Relaxed structures from a DFT study of the gas-phase abstraction Ir(MeCp)(cod) + CH3 → Ir(cyclo[C(CH2)CHCHCHCH])(cod) + CH4; cod: 1,5-cyclooctadiene

They can include metastable forms and fragments. Learned potentials proposed many of the starting structures.

A free molecule (14 C, 18 H and 1 Ir atoms, doublet), relaxed in ωB97X-D3(BJ):
33
pbc="F F F"
Ir -0.079 0.235 0.58
C 2.82 -0.048 2.285
H 3.619 0.625 1.965
H 3.07 -1.079 2.539
C 1.477 0.401 2.329
C 0.301 -0.39 2.662
H 0.331 -1.43 2.989
C -0.857 0.454 2.655
H -1.864 0.177 2.96
C -0.435 1.737 2.174
H -1.072 2.61 2.039
C 0.985 1.703 1.978
H 1.601 2.532 1.632
C 0.63 -1.296 -0.686
H 1.468 -1.818 -0.21
C -0.679 -1.62 -0.188
H -0.724 -2.383 0.599
C -1.945 -1.534 -1.025
H -2.798 -1.67 -0.341
H -1.993 -2.367 -1.752
C -2.076 -0.173 -1.724
H -3.14 0.093 -1.829
H -1.679 -0.214 -2.75
C -1.356 0.925 -0.938
H -2.013 1.719 -0.564
C 0.002 1.309 -1.218
H 0.247 2.365 -1.043
C 0.868 0.65 -2.281
H 0.553 0.96 -3.295
H 1.893 1.029 -2.145
C 0.877 -0.879 -2.137
H 0.123 -1.343 -2.791
H 1.846 -1.28 -2.471

The reactants' complex (15 C, 22 H and 1 Ir atoms, doublet), relaxed in ωB97X-D3(BJ):
38
pbc="F F F"
Ir 0.791 0.124 0.161
C -0.656 1.767 2.697
H -0.475 2.209 3.69
H -0.958 2.578 2.017
H -1.495 1.062 2.784
C 0.574 1.072 2.191
C 0.904 -0.309 2.355
H 0.296 -1.052 2.87
C 2.182 -0.532 1.732
H 2.719 -1.48 1.696
C 2.682 0.73 1.261
H 3.638 0.903 0.77
C 1.684 1.704 1.525
H 1.736 2.761 1.261
C -0.115 1.393 -1.241
H -0.153 2.429 -0.88
C -1.097 0.498 -0.687
H -1.781 0.938 0.049
C -1.695 -0.659 -1.492
H -2.746 -0.802 -1.195
H -1.723 -0.39 -2.56
C -0.911 -1.961 -1.27
H -1.386 -2.534 -0.459
H -0.942 -2.609 -2.166
C 0.527 -1.687 -0.855
H 0.995 -2.524 -0.321
C 1.415 -0.834 -1.602
H 2.48 -1.091 -1.554
C 0.984 -0.158 -2.906
H 0.223 -0.774 -3.41
H 1.839 -0.119 -3.599
C 0.459 1.26 -2.643
H -0.282 1.568 -3.405
H 1.296 1.973 -2.72
C -2.749 -1.359 1.982
H -2.836 -2.105 2.775
H -1.785 -1.166 1.505
H -3.64 -0.825 1.644
